Relaxed surfaces of Mo3ClS3 (R-3)

Miller indices refer to the conventional cell with roughly a = 9.4 Å, c = 10.3 Å. A slab's termination, or an adsorbate's site, needn't be the most stable one. Unless it was free, the lattice is the bulk crystal's, which may come from another functional.

A (10-11) slab with O added as an adsorbate (4 Cl, 12 Mo, 1 O and 12 S atoms), relaxed in RPBE with the first 18 atoms held:
29
Lattice="6.6188 0 0 -0.4215 6.6053 0 0 0 26.0133" pbc="T T F"
S 4.034 2.232 5.912
Cl 0.829 1.024 6.459
Mo 1.997 3.221 6.685
S 3.198 5.296 6.939
S -0.01 4.209 7.588
Mo 2.992 1.054 7.819
Mo 4.218 3.363 8.069
Mo 0.712 2.119 8.769
Mo 1.987 4.448 9.012
S 4.957 1.301 9.235
S 1.743 0.183 9.841
Mo 2.97 2.213 10.265
Cl 4.128 4.475 10.361
S 0.864 3.316 10.884
S 3.648 1.493 12.629
Cl 0.384 0.333 13.153
Mo 1.542 2.595 13.248
S 2.768 4.626 13.672
S 6.16 3.587 14.263
Mo 2.519 0.329 14.45
Mo 3.757 2.684 14.769
Mo 0.297 1.521 15.39
Mo 1.536 3.856 15.642
S 4.567 0.557 15.74
S 0.868 6.173 16.55
Cl 3.69 3.769 17.069
Mo 2.814 1.344 17.229
S 0.685 2.563 17.51
O 3.547 0.736 18.64

A (10-11) slab (4 Cl, 12 Mo and 12 S atoms), relaxed in RPBE with the first 18 atoms held:
28
Lattice="6.6188 0 0 -0.4215 6.6053 0 0 0 26.0133" pbc="T T F"
S 4.034 2.232 5.912
Cl 0.829 1.024 6.459
Mo 1.997 3.221 6.685
S 3.198 5.296 6.939
S -0.01 4.209 7.588
Mo 2.992 1.054 7.819
Mo 4.218 3.363 8.069
Mo 0.712 2.119 8.769
Mo 1.987 4.448 9.012
S 4.957 1.301 9.235
S 1.743 0.183 9.841
Mo 2.97 2.213 10.265
Cl 4.128 4.475 10.361
S 0.864 3.316 10.884
S 3.648 1.493 12.629
Cl 0.384 0.333 13.153
Mo 1.542 2.595 13.248
S 2.768 4.626 13.672
S 6.175 3.513 14.279
Mo 2.528 0.358 14.501
Mo 3.799 2.69 14.747
Mo 0.3 1.448 15.444
Mo 1.52 3.757 15.696
S 4.525 0.598 15.926
S 0.899 6.118 16.576
Mo 2.518 1.586 16.831
Cl 3.685 3.783 17.058
S 0.486 2.583 17.603

A (10-11) slab with CO added as an adsorbate (1 C, 4 Cl, 12 Mo, 1 O and 12 S atoms), relaxed in RPBE with the first 18 atoms held:
30
Lattice="6.6188 0 0 -0.4215 6.6053 0 0 0 26.0133" pbc="T T F"
S 4.034 2.232 5.912
Cl 0.829 1.024 6.459
Mo 1.997 3.221 6.685
S 3.198 5.296 6.939
S -0.01 4.209 7.588
Mo 2.992 1.054 7.819
Mo 4.218 3.363 8.069
Mo 0.712 2.119 8.769
Mo 1.987 4.448 9.012
S 4.957 1.301 9.235
S 1.743 0.183 9.841
Mo 2.97 2.213 10.265
Cl 4.128 4.475 10.361
S 0.864 3.316 10.884
S 3.648 1.493 12.629
Cl 0.384 0.333 13.153
Mo 1.542 2.595 13.248
S 2.768 4.626 13.672
S 6.166 3.491 14.268
Mo 2.504 0.382 14.503
Mo 3.794 2.693 14.75
Mo 0.253 1.452 15.459
Mo 1.519 3.742 15.692
S 4.502 0.601 15.911
S 0.857 6.111 16.528
Mo 2.53 1.563 16.923
Cl 3.675 3.795 17.041
S 0.431 2.563 17.589
C 2.936 0.995 18.906
O 3.128 0.659 19.99
